Crystal record: AuHgH3 (Pm-3m)

This crystal was built from NaZnH3 (Pm-3m; itself a randomly generated crystal) by replacing Zn by Hg, then replacing Na by Au.

Method
PBEsol: plane-wave DFT (Quantum ESPRESSO), gave the structure
PET-MAD-S 1.6: machine-learned potential, relaxed for itself
r2SCAN: meta-GGA DFT (VASP), relaxed for itself

Computing times, on virtual CPUs of a shared server
Method | k-points | One run
PBEsol (Quantum ESPRESSO) | 10×10×10 | 78 s on 1 CPU
r2SCAN (VASP) | 10×10×10 | not given
PET-MAD-S 1.6 | n/a | under 1 s on 1 CPU
One run is the wall time to compute the 5-atom cell from scratch, at fixed geometry with those k-points, plus any analysis of its bands, orbitals and charges, which differs between methods.

A machine-learned potential finds that this structure, once disturbed, distorts and gains at least 567 meV per atom. The density of states is a broadened average over interpolated bands, and can be 20% or more from the value at the Fermi level itself. PBEsol: This metal's phonons change too much with the k-mesh or smearing to give.

Structure
Cubic, Pm-3m (No. 221), with a = 3.825 Å
H 3c (0, 1/2, 1/2)
Au 1a (0, 0, 0)
Hg 1b (1/2, 1/2, 1/2)

Stability
At 0 K, PBEsol finds it unstable, with imaginary vibration at the zone centre (down to 423i cm⁻¹). In PBEsol it is unstable against its elements.

Properties
Formation energy (eV/atom): PBEsol gives 0.799, PET-MAD-S 1.6 gives 0.909
Volume per atom (Å³): PBEsol gives 11.19, PET-MAD-S 1.6 gives 11.42, r2SCAN gives 11.64
Density of states at E_F (states/eV per atom): PBEsol gives 0.39, r2SCAN gives 0.38

It has no band gap in PBEsol.